Tetragonal CsTlRuBr6 from first principles

CsTlRuBr6 was built from KTlRuF6 (F-43m; itself a constructed crystal) by replacing K by Cs, then replacing F by Br, then rearranging the Cs and Tl atoms into a pattern of space group P4/nmm.

Method
VASP relaxed the cell in r2SCAN, with PBE PAW potentials (Br, Ru_pv, Cs_sv, Tl_d), a 450 eV cutoff, Gaussian smearing of 0.1 eV. A copy was also relaxed with PBEsol (VASP).

Computing times, on virtual CPUs of a shared Intel Xeon server
Method | k-points | One run
r2SCAN (VASP) | 5×5×3 | not given
r2SCAN (GPAW) | 5×5×3 | 9.8 min on 8 CPUs
PBEsol (VASP) | 5×5×3 | not given
HSE06 (VASP) | 3×3×2 | not given
PBEsol+DMFT (w2dynamics) | 6×6×4 | not given
One run is the wall time to compute the 18-atom cell from scratch, at fixed geometry with those k-points, plus any analysis of its bands, orbitals and charges, which differs between methods. DMFT's k-points and times are for primitive cells, which can have fewer atoms, and one run covers its bands and all the iterations of its loop.

r2SCAN often misses the gap of magnetic compounds like this one. The formation energy's elemental references include the Br2 molecule. The density of states is a broadened average over interpolated bands, and can be 20% or more from the value at the Fermi level itself. Bulk CsTlRuBr6 (P4/nmm order) was computed with parallel spins. At its relaxed geometry under PBEsol, one antiparallel start ends about 50 meV per magnetic atom higher, and no other order was tried. The k-mesh alone can make changes of about 3% in the density of states, so its trend here is hardly resolved.

Properties
Property | r2SCAN | PBEsol
Formation energy (eV/atom) | −1.070 | −0.912
Spin moment per atom (μB) | 0.22 | 0.22
Volume per atom (Å³) | 32.22 | 30.27
Density of states within 0.4 eV of E_F (states/eV per atom) | 0.42 | 0.47

It has no band gap in r2SCAN, and the states at the Fermi level are mainly Ru d and Br p. Dynamical mean-field theory (PBEsol+DMFT in w2dynamics; U = 4.8 eV and J = 0.62 eV on Ru d; a static U of 3 eV on Br p) describes the paramagnet at 600 K. Such results depend on U and J, and a gap is typically 0.6 eV off. The paramagnet is an insulator, whose states are 67% Ru d just below the gap and 77% just above. It has a gap of about 0.4 eV and unscreened d moments of up to 1.7 μB.

Stability
At 0 K, the machine-learned potential PET-OMat-S finds a vibration that is very soft or unstable.

Structure
The crystal is tetragonal (P4/nmm). Its primitive cell in extended XYZ format, in Å:
18
Lattice="-5.2761 -5.2761 0 -5.2761 5.2761 0 0 0 -10.4175" pbc="T T T"
Br -5.13 -2.638 -2.76
Br -5.13 2.638 -7.657
Br -2.638 -2.638 -0.228
Br -2.638 2.638 -5.208
Br -5.422 2.638 -2.76
Br -5.422 -2.638 -7.657
Br -2.638 -2.638 -5.209
Br -2.638 2.638 -10.19
Br -7.914 0.146 -2.76
Br -2.638 0.146 -7.657
Br -2.638 -0.146 -2.76
Br -7.914 -0.146 -7.657
Cs 0 0 0
Cs -5.276 0 0
Tl -5.276 0 -5.209
Tl 0 0 -5.209
Ru -2.638 -2.638 -2.751
Ru -2.638 2.638 -7.666